Relaxed structures: amorphous B63H27N10 at 2.387 g/cm³

A learned potential made each cell by melting and quenching, and DFT then relaxed it at 0 K.

A cell of the glass, at a fixed density (B77H33N12), relaxed in r2SCAN+rVV10:
122
Lattice="8.9591 0 0 0 8.9591 0 0 0 8.9591" pbc="T T T"
B 0.087 0.935 0.113
H 6.049 7.319 0.176
B 0.175 8.033 0.186
B 5.9 1.433 0.302
B 2.953 1.566 0.296
B 4.522 2.479 0.263
H 5.478 4.246 0.328
H 1.634 5.847 0.442
N 5.997 5.118 0.462
B 2.181 8.194 0.497
B 8.472 4.55 0.639
B 4.998 7.638 0.596
H 5.303 5.77 0.859
B 0.621 3.266 0.992
H 7.108 8.15 1.021
H 5.582 8.816 1.081
H 7.75 2.073 1.171
B 0.969 5.119 1.244
H 0.131 1.082 1.494
B 7.033 4.805 1.528
B 8.069 7.67 1.466
B 5.295 2.251 1.728
B 3.593 2.374 1.693
B 7.934 3.253 1.724
B 8.453 5.975 1.687
B 0.368 8.84 1.66
B 3.163 0.552 1.773
H 4.054 4.671 1.821
B 6.779 1.821 1.971
B 4.227 7.042 2
B 4.771 8.622 2.01
B 1.705 3.796 2.15
B 1.918 8.418 2.19
B 3.35 3.969 2.477
B 2.657 6.803 2.535
B 1.945 5.28 2.644
B 0.327 2.917 2.681
B 4.334 1.139 2.754
B 8.162 8.697 2.902
B 7.906 7 3.014
N 7.023 0.766 3.109
B 6.382 4.597 3.12
B 7.753 5.414 3.06
H 0.406 1.855 3.161
B 5.371 7.432 3.255
B 5.64 0.157 3.411
B 2.586 0.588 3.421
B 8.111 3.838 3.476
B 0.888 4.216 3.689
H 1.918 1.486 3.756
B 5.371 3.498 3.793
B 6.481 6.24 3.754
B 3.837 6.963 3.775
B 2.214 7.815 3.83
H 8.956 0.016 3.94
H 7.283 1.363 3.908
N 3.9 3.802 3.916
H 4.183 5.822 4.024
H 1.541 3.466 4.338
B 8.683 7.729 4.269
B 4.371 0.792 4.429
H 3.422 3.011 4.363
B 1.501 5.707 4.405
N 1.078 7.185 4.62
B 4.789 8.12 4.748
N 5.988 2.7 4.763
B 7.432 3.12 4.826
B 3.8 4.968 4.945
B 3.147 8.781 4.944
H 8.111 2.172 5.175
B 6.399 5.316 5.33
H 2.658 2.284 5.429
N 2.501 5.388 5.423
B 6.46 6.975 5.445
N 7.697 7.823 5.434
H 7.365 8.795 5.504
H 0.175 0.794 5.609
B 5.42 1.635 5.571
B 3.403 1.423 5.749
H 1.524 3.98 5.741
H 0.462 2.769 5.845
N 7.446 4.349 5.781
N 5.003 4.96 5.857
H 6.289 0.877 5.951
B 1.326 7.544 6.119
H 5.107 4.075 6.341
N 0.82 3.571 6.372
B 5.169 7.683 6.372
B 0.549 0.149 6.536
B 2.277 0.104 6.548
B 8.742 4.692 6.476
B 2.354 6.219 6.639
B 8.575 7.665 6.646
H 6.855 2.131 6.748
N 4.44 1.854 6.77
B 5.631 6.081 6.76
H 4.207 2.821 6.983
H 8.377 2.347 7.072
B 0.43 6.139 7.096
B 3.96 6.959 7.139
H 2.822 3.337 7.236
H 5.848 8.411 7.169
B 7.312 4.067 7.291
N 7.462 2.508 7.477
B 1.687 3.223 7.539
B 1.424 0.875 7.863
B 8.249 8.823 7.853
B 6.558 5.545 8.05
B 4.632 8.428 7.973
B 4.429 1.148 8.125
B 8.241 5.177 8.101
B 3.252 5.891 8.086
B 8.111 6.942 8.063
B 2.959 0.094 8.171
H 3.931 4.949 8.244
B 1.68 5.47 8.168
H 1.695 4.265 8.32
B 7.418 1.252 8.46
H 4.438 3.466 8.565
B 1.368 2.202 8.845
B 3.528 7.42 8.756
H 1.239 7.405 8.905

A cell of the glass, at a fixed density (B77H33N12), relaxed in r2SCAN+rVV10:
122
Lattice="8.9591 0 0 0 8.9591 0 0 0 8.9591" pbc="T T T"
B 1.836 0.638 0.041
B 2.058 2.365 0.127
H 2.642 4.907 0.136
H 6.009 3.572 0.27
B 6.472 1.084 0.371
B 3.392 1.313 0.411
H 5.981 7.539 0.359
B 0.515 4.455 0.766
H 6.073 5.985 0.758
B 0.649 7.107 0.76
B 8.464 8.446 1.013
H 6.922 4.869 1.066
N 3.291 6.667 1.109
B 8.537 3.007 1.15
N 6.001 6.909 1.181
B 1.178 8.654 1.185
B 1.25 3.053 1.348
B 3.101 5.146 1.329
H 4.31 8.321 1.34
N 4.396 4.293 1.462
B 7.837 4.594 1.74
B 0.331 5.78 1.726
B 4.213 1.413 1.829
H 5.145 4.898 1.79
B 4.584 7.156 1.822
B 7.386 7.225 1.868
B 2.009 7.268 1.865
B 6.067 0.748 2.077
B 1.785 4.564 2.146
B 4.554 3.037 2.348
B 0.202 0.516 2.372
B 4.649 8.862 2.398
B 7.508 3.114 2.461
B 7.587 8.77 2.487
B 0.277 2.185 2.553
B 6.023 2.422 2.619
B 1.719 8.717 2.819
B 1.962 3.005 2.868
B 8.184 5.938 2.976
B 3.232 0.512 3.08
B 3.378 2.24 3.122
B 0.905 5.718 3.387
B 4.552 6.767 3.431
B 7.608 4.402 3.592
H 4.28 5.609 3.569
B 7.446 7.4 3.588
H 5.688 5.133 3.713
B 1.606 7.222 3.675
B 0.107 8.423 3.78
B 6.249 1.366 3.927
B 8.285 2.876 3.933
B 1.725 4.312 3.911
B 4.422 8.353 4.015
H 3.572 1.509 4.145
B 4.889 2.495 4.12
B 0.949 2.799 4.151
N 6.341 4.668 4.347
B 8.905 6.81 4.315
H 8.132 0.958 4.417
B 5.947 7.362 4.378
H 1.749 0.967 4.492
H 5.927 3.709 4.493
N 7.566 1.787 4.648
B 0.12 4.253 4.573
H 2.627 4.609 4.599
B 3.312 7.247 4.659
H 2.097 7.566 4.874
H 0.069 8.873 4.858
B 5.525 0.25 4.991
N 1.334 1.695 5.084
H 3.959 4.728 5.122
H 3.428 6.267 5.33
H 0.472 1.282 5.428
H 8.808 6.6 5.464
B 4.028 8.579 5.608
H 8.893 4.402 5.708
B 5.935 5.196 5.738
B 4.789 3.004 5.77
N 5.77 6.709 5.766
N 4.518 4.549 5.964
B 7.504 1.713 6.167
H 1.69 4.738 6.32
B 4.396 7.132 6.319
B 2.079 1.706 6.359
H 6.474 7.126 6.377
H 8.241 8.153 6.37
B 6.185 0.66 6.473
H 6.674 4.785 6.548
B 3.297 0.55 6.637
B 3.62 2.248 6.698
B 6.061 2.434 6.745
H 0.038 5.412 6.661
H 1.121 8.366 6.737
B 7.749 0.099 6.929
B 3.659 5.06 7.09
N 2.192 4.531 7.19
B 1.803 0.205 7.285
H 8.165 3.953 7.314
B 7.613 2.933 7.395
B 2.255 3.02 7.447
B 8.556 1.513 7.513
N 3.864 6.433 7.508
B 8.785 6.007 7.618
H 6.723 5.786 7.734
H 1.485 7.221 7.7
B 1.171 1.709 7.802
B 4.062 1.185 7.901
B 5.599 1.261 7.913
H 5.778 7.846 8.021
B 6.416 8.833 7.99
N 7.544 6.224 8.109
H 5.019 4.825 8.322
N 1.018 6.566 8.336
B 3.182 8.833 8.302
B 3.617 2.717 8.408
B 6.278 2.639 8.459
B 1.487 5.102 8.455
B 3.465 7.226 8.623
B 7.899 0.344 8.681
H 7.46 7.03 8.689
B 7.832 2.121 8.932
B 4.744 3.843 8.957

A cell of the glass, at a fixed density (B78H33N13), relaxed in r2SCAN+rVV10:
124
Lattice="9.0303 0 0 0 9.0303 0 0 0 9.0303" pbc="T T T"
B 7.503 7.476 0.007
B 8.621 8.896 0.016
B 3.519 1.112 0.141
B 3.482 6.832 0.088
B 5.233 0.444 0.224
H 6.703 2.428 0.228
H 5.159 3.039 0.166
H 8.298 2.715 0.374
B 0.109 7.169 0.434
H 3.703 4.104 0.581
B 4.113 5.224 0.839
N 7.463 2.416 0.9
N 7.061 4.883 0.908
B 1.106 2.073 1.025
B 2.289 4.735 1.004
B 7.744 0.912 1.141
B 5.732 5.636 1.112
B 7.842 6.21 1.13
N 2.696 1.775 1.255
B 0.347 0.633 1.428
B 6.492 7.242 1.383
B 2.917 7.866 1.397
B 1.209 8.147 1.371
B 6.367 8.973 1.361
H 3.234 2.573 1.597
B 2.975 6.2 1.632
B 7.163 3.6 1.797
H 2.651 1.156 2.065
H 4.238 0.608 2.202
H 6.057 3.451 2.223
B 0.218 6.755 2.174
N 1.738 4.188 2.294
B 0.691 3.067 2.421
B 4.498 5.446 2.421
B 1.48 5.675 2.628
B 8.22 0.437 2.745
H 8.546 4.781 2.729
B 7.544 6.627 2.717
B 5.553 6.667 2.695
N 8.285 3.797 2.829
B 6.582 8.158 2.842
B 5.312 0.386 2.903
H 2.531 3.943 2.897
B 0.686 8.71 2.902
B 3.658 8.71 2.902
B 3.791 6.973 2.985
H 4.207 4.532 3.065
H 8.046 1.263 3.534
H 7.096 5.808 3.459
B 8.235 7.883 3.489
N 5.809 1.54 3.585
H 6.815 1.496 3.625
B 5.057 7.957 3.713
N 0.944 2.359 3.794
H 3.55 1.853 3.914
N 3.859 2.827 3.923
B 5.267 2.754 3.885
H 5.792 4.739 3.927
B 2.237 8.769 3.889
H 8.983 2.382 4.107
B 1.051 0.905 4.151
N 1.695 5.862 4.158
B 7.689 3.677 4.28
B 2.706 6.983 4.288
N 6.138 3.887 4.377
H 0.811 6.252 4.492
H 7.808 2.565 4.715
B 1.474 3.108 4.952
B 3.13 3.511 4.968
B 2.104 4.753 5.101
B 8.175 7.776 5.106
H 5.72 0.075 5.34
H 8.137 5.546 5.347
H 3.992 6.239 5.303
B 2.161 0.564 5.401
H 5.963 4.004 5.385
N 8.314 4.54 5.409
B 5.154 7.814 5.366
H 7.217 1.115 5.531
B 2.026 7.927 5.482
H 6.44 5.824 5.598
B 8.053 0.36 5.838
B 0.675 4.201 5.893
B 3.481 7.133 5.916
B 0.607 1 5.974
B 6.442 6.971 5.998
B 2.584 2.354 6.086
H 5.185 2.873 6.172
B 5.23 0.37 6.414
B 3.621 0.951 6.387
B 0.501 7.436 6.397
B 0.984 2.562 6.493
B 7.841 7.754 6.635
B 7.794 3.923 6.744
B 4.981 1.959 6.847
B 1.929 4.8 6.916
H 0.71 6.387 6.881
B 4.013 8.39 6.944
B 1.51 8.86 6.875
B 5.887 5.594 7.087
B 3.162 5.971 7.054
N 6.557 4.33 7.227
B 8.926 8.934 7.302
B 8.59 2.625 7.437
N 4.442 5.258 7.357
H 4.305 4.255 7.488
B 2.315 3.117 7.562
B 3.465 1.978 7.713
H 6.052 3.627 7.741
B 2.811 0.286 7.801
B 6.108 1.001 7.789
B 7.769 1.142 7.761
B 0.273 4.306 7.77
B 6.433 7.123 7.772
H 8.572 5.239 7.905
B 5.437 8.465 7.868
H 2.592 6.61 8.272
B 1.76 4.316 8.536
B 4.922 2.042 8.594
B 0.858 2.815 8.55
B 4.925 6.089 8.619
H 0.787 6.65 8.661
B 3.912 8.475 8.798
H 7.099 4.639 8.943

A cell of the glass, at a fixed density (B77H33N12), relaxed in r2SCAN+rVV10:
122
Lattice="8.9591 0 0 0 8.9591 0 0 0 8.9591" pbc="T T T"
B 2.37 2.162 0.006
H 6.863 8.861 0.136
B 4.086 1.652 0.216
B 6.162 4.392 0.159
B 4.002 6.399 0.331
H 8.769 7.1 0.253
B 6.493 7.793 0.486
H 0.673 5.002 0.573
B 1.893 4.838 0.693
B 7.567 5.064 0.651
B 7.777 6.733 0.721
H 0.888 7.882 0.925
B 0.667 0.134 1.079
B 4.664 4.716 1.107
B 4.798 7.764 1.107
B 3.803 0.155 1.182
H 6.355 1.414 1.185
B 3.863 3.188 1.173
H 8.477 0.028 1.307
B 2.537 6.545 1.269
B 2.211 3.297 1.449
B 2.12 8.218 1.461
H 8.292 1.528 1.827
B 4.477 1.665 1.892
H 8.87 2.962 1.881
B 6.528 4.489 1.993
B 4.099 6.28 1.965
N 6.006 1.635 2.124
B 7.875 5.778 2.119
B 7.047 7.332 2.141
H 0.67 4.594 2.36
N 8.33 2.331 2.479
B 1.383 0.415 2.64
B 1.862 2.12 2.603
B 6.879 2.883 2.584
H 6.24 0.804 2.676
B 3.414 2.679 2.736
B 5.361 7.184 2.747
H 7.517 8.267 2.651
B 3.131 0.905 2.762
B 5.076 5.258 2.842
N 0.117 5.288 2.884
B 2.649 6.605 3.026
B 6.543 5.99 3.129
B 0.491 1.758 3.454
B 1.567 7.779 3.512
B 1.134 6.085 3.648
H 8.585 4.791 3.672
H 6.629 3.021 3.802
H 8.188 8.803 3.853
B 0.358 0.044 4.1
B 4.125 4.822 4.149
B 2.541 5.184 4.105
B 4.826 8.091 4.07
H 5.56 1.588 4.189
B 3.214 3.442 4.182
H 6.924 5.94 4.237
B 3.495 0.266 4.261
B 1.424 2.803 4.489
B 3.226 7.542 4.539
B 5.057 0.726 4.772
H 8.355 6.907 4.779
B 0.55 7.152 4.9
H 7.235 1.065 5.007
B 7.203 3.195 4.97
B 0.347 1.464 5.176
B 0.607 4.054 5.201
N 8.105 4.305 5.205
H 6.976 8.096 5.152
B 1.541 5.69 5.35
H 5.544 6.112 5.258
N 7.803 1.82 5.403
B 3.286 5.931 5.409
B 4.71 7.046 5.428
B 5.875 8.381 5.442
B 4.411 3.822 5.536
B 3.652 1.105 5.739
N 5.841 3.259 5.661
B 2.556 8.725 5.738
B 3.018 2.611 5.808
B 0.702 8.697 5.845
H 5.637 2.282 5.873
B 1.213 2.688 6.191
H 7.634 1.746 6.417
B 5.166 0.569 6.503
H 7.638 8.671 6.509
H 6.149 3.619 6.575
B 7.771 4.844 6.599
B 5.484 6.219 6.65
B 1.252 4.558 6.688
H 7.508 6.944 6.708
B 4.113 5.105 6.8
H 1.58 6.745 6.828
N 6.96 6.094 6.942
B 5.002 7.881 6.936
N 8.547 8.418 6.868
B 3.671 8.888 7.031
H 5.79 1.26 7.245
B 3.904 3.49 7.2
H 7.236 3.993 7.168
B 2.275 3.138 7.375
N 0.062 5.047 7.448
B 2.121 8.569 7.486
H 0.753 1.055 7.625
H 0.123 6.041 7.58
B 2.674 4.715 7.704
N 1.722 7.155 7.793
H 8.601 8.826 7.793
B 0.942 2.298 7.977
H 7.457 1.212 8.112
B 4.983 2.552 8.201
H 0.787 7.278 8.185
B 5.036 5.437 8.412
B 7.504 2.332 8.486
B 6.68 6.099 8.468
B 5.238 7.189 8.486
B 3.025 0.544 8.606
N 8.763 2.927 8.618
N 6.284 3.021 8.613
B 2.481 6.133 8.609
B 1.361 0.77 8.695
B 8.783 4.361 8.77

A cell of the glass, at a fixed density (B77H33N12), relaxed in r2SCAN+rVV10:
122
Lattice="8.9591 0 0 0 8.9591 0 0 0 8.9591" pbc="T T T"
B 3.487 3.127 0.037
B 7.179 0.102 0.116
H 2.199 1.373 0.247
H 2.36 2.829 0.29
B 6.5 3.712 0.422
H 2.187 8.766 0.532
H 7.648 3.462 0.598
H 0.136 1.695 0.738
B 8.646 5.445 0.683
B 4.666 5.556 0.716
B 1.427 5.725 0.796
B 5.024 2.763 0.854
B 4.644 7.158 0.997
B 4.45 0.058 1.077
B 0.325 7.137 1.208
B 3.983 4.143 1.272
H 0.806 3.224 1.42
B 6.031 6.328 1.395
B 6.161 0.202 1.49
B 0.63 4.382 1.626
H 7.423 2.637 1.69
B 5.654 4.502 1.655
B 7.671 6.397 1.723
B 4.986 1.485 1.879
H 2.478 1.422 1.997
B 2.093 6.902 1.962
H 0.467 0.901 2.142
H 2.485 3.189 2.215
B 3.475 7.94 2.177
B 3.451 0.782 2.252
B 8.139 4.844 2.306
N 2.979 4.059 2.394
B 1.945 5.176 2.358
B 5.54 7.648 2.373
H 8.341 1.642 2.571
N 7.494 2.231 2.64
B 6.346 1.29 2.798
B 8.263 7.594 2.823
B 0.98 7.689 2.882
B 6.889 8.598 2.969
B 0.414 0.171 3.061
B 6.589 4.6 3.105
H 4.261 5.469 3.102
H 3.506 3.83 3.241
H 1.426 2.305 3.405
B 0.501 5.029 3.406
B 7.915 6.034 3.432
B 4.469 1.368 3.618
B 7.683 3.397 3.559
B 3.331 8.863 3.647
B 1.663 6.288 3.656
B 4.365 7.425 3.668
N 4.199 5.888 4.025
H 0.274 0.58 4.142
B 5.899 7.853 4.242
B 6.198 0.553 4.282
B 0.175 6.89 4.262
H 2.331 8.908 4.253
N 3.922 2.529 4.383
N 1.343 2.64 4.366
B 0.209 3.728 4.377
H 8.063 1.252 4.485
H 4.722 3.106 4.691
B 6.401 3.959 4.673
B 6.986 5.52 4.748
B 2.839 5.79 4.696
B 4.639 8.867 4.661
H 1.076 1.787 4.867
B 2.697 3.038 4.944
H 2.674 4.441 4.868
B 5.281 5.266 4.968
N 7.27 1.189 5.129
H 7.047 2.195 5.332
H 0.177 4.304 5.493
B 6.126 6.779 5.508
H 1.516 0.523 5.606
B 7.738 4.256 5.601
H 3.123 7.347 5.743
B 8.837 7.598 5.836
H 4.031 1.26 5.948
N 4.057 0.23 6.002
H 5.535 2.05 6.027
N 3.129 6.393 6.102
H 3.065 8.958 6.085
B 0.673 0.121 6.331
B 7.788 0.449 6.309
B 4.607 6.022 6.354
N 2.495 2.999 6.478
B 4.931 4.376 6.543
B 7.216 7.664 6.506
H 1.728 3.652 6.656
H 2.09 2.102 6.759
H 0.364 2.474 6.904
B 5.297 2.742 6.919
N 7.737 4.255 7.133
B 5.545 7.152 7.173
B 4.849 8.877 7.221
B 8.94 1.428 7.273
B 3.731 3.315 7.286
B 0.951 7.658 7.277
B 6.519 0.036 7.419
B 2.282 6.641 7.38
B 8.437 6.862 7.411
H 8.103 3.364 7.482
B 6.285 4.104 7.653
B 7.351 1.393 7.949
B 5.138 5.404 7.914
B 1.013 0.248 8.002
H 1.58 4.774 7.961
B 8.218 5.37 8.002
B 4.475 2.025 8.218
H 3.181 7.332 8.176
B 7.145 7.593 8.225
B 6.154 2.498 8.334
N 2.201 5.466 8.386
B 4.345 7.796 8.36
B 3.882 0.474 8.517
B 3.578 4.784 8.61
N 2.317 0.48 8.723
B 5.816 6.742 8.751
B 8.855 8.074 8.841
B 8.688 0.937 8.901

A cell of the glass, at a fixed density (B77H33N12), relaxed in r2SCAN+rVV10:
122
Lattice="8.9591 0 0 0 8.9591 0 0 0 8.9591" pbc="T T T"
H 5.438 3.175 0.049
B 3.48 8.202 0.023
B 0.838 1.461 0.205
H 0.726 5.024 0.272
N 8.046 3.579 0.415
N 3.159 5.556 0.417
B 0.556 7.334 0.408
B 6.452 0.602 0.527
B 2.5 6.94 0.516
B 6.815 7.73 0.464
B 2.464 1.755 0.835
H 7.377 2.91 0.756
N 2.814 3.212 1.036
B 0.121 0.011 1.175
H 3.814 3.239 1.242
B 5.796 5.077 1.205
B 7.17 6.028 1.278
H 3.248 5.342 1.418
B 5.601 6.768 1.406
H 4.931 2.433 1.455
B 5.241 1.315 1.577
B 7.501 8.858 1.575
B 1.165 1.252 1.841
H 2.284 3.667 1.81
H 0.357 4.034 1.901
B 3.212 7.859 1.883
H 7.45 2.376 2.129
H 5.478 4.38 2.127
B 0.482 7.226 2.129
H 7.729 5.254 2.158
B 6.923 1.331 2.296
B 2.541 0.457 2.416
B 6.956 7.52 2.412
B 4.251 0.264 2.47
H 0.738 2.111 2.514
N 1.075 4.454 2.488
B 8.116 6.337 2.742
B 4.758 7.564 2.695
B 0.839 8.772 2.803
H 3.421 5.439 2.89
B 1.892 7.363 2.989
B 0.768 5.725 3.131
B 3.401 6.595 3.116
H 7.868 3.702 3.203
H 1.388 3.792 3.207
B 5.595 1.293 3.322
H 3.252 3.922 3.48
H 5.225 3.342 3.623
B 3.301 0.864 3.85
H 6.591 4.346 3.996
B 4.83 8.8 4.036
B 7.453 1.202 4.061
N 5.131 2.466 4.134
N 7.577 4.079 4.112
B 7.168 6.863 4.148
B 1.965 8.806 4.073
H 0.874 2.632 4.246
H 5.348 5.132 4.229
B 8.246 5.471 4.233
N 2.892 3.518 4.336
B 0.177 0.293 4.361
B 4.307 7.214 4.377
B 3.615 2.261 4.626
B 2.478 7.257 4.623
B 0.041 1.963 4.725
B 5.844 6.068 4.823
B 7.621 8.364 4.791
B 0.816 5.595 4.901
B 6.215 0.338 5.044
B 7.643 2.835 5.011
B 3.437 8.6 5.019
H 3.133 5.596 5.148
B 6.153 2.097 5.156
B 2.879 4.494 5.448
H 4.825 6.654 5.35
H 4.772 4.17 5.529
B 8.5 6.437 5.639
H 0.96 3.646 5.709
B 1.197 7.016 5.758
B 0.06 8.314 5.786
B 0.723 0.952 5.893
N 1.354 4.552 5.918
B 3.434 1.367 6.131
H 3.589 8.864 6.194
N 4.14 4.174 6.33
B 8.521 2.181 6.469
B 6.244 5.841 6.464
B 5.843 1.218 6.57
N 1.992 1.291 6.639
B 6.847 2.769 6.58
B 6.991 8.689 6.598
H 4.143 3.194 6.65
H 4.186 7.204 6.827
H 1.881 2.265 6.931
H 2.657 6.231 6.961
B 8.586 0.307 7.119
H 0.203 2.93 7.123
N 1.696 6.542 7.126
B 0.843 5.209 7.227
B 7.891 5.732 7.208
B 6.667 4.355 7.271
B 5.003 4.949 7.299
B 7.295 1.28 7.418
B 5.034 6.641 7.43
B 4.484 1.39 7.509
B 6.705 7.288 7.533
H 4.646 2.496 7.872
H 3.056 3.75 7.887
B 1.996 0.584 8.025
B 1.802 7.651 8.164
B 0.536 8.851 8.443
N 1.086 4.38 8.52
H 7.12 1.454 8.698
B 5.648 4.271 8.683
B 3.431 0.91 8.792
B 0.261 3.065 8.829
B 2.557 4.198 8.833
B 8.01 6.585 8.784
B 4.881 0.334 8.913
B 7.313 4.791 8.933
B 4.621 5.682 8.923
B 5.199 7.517 8.859
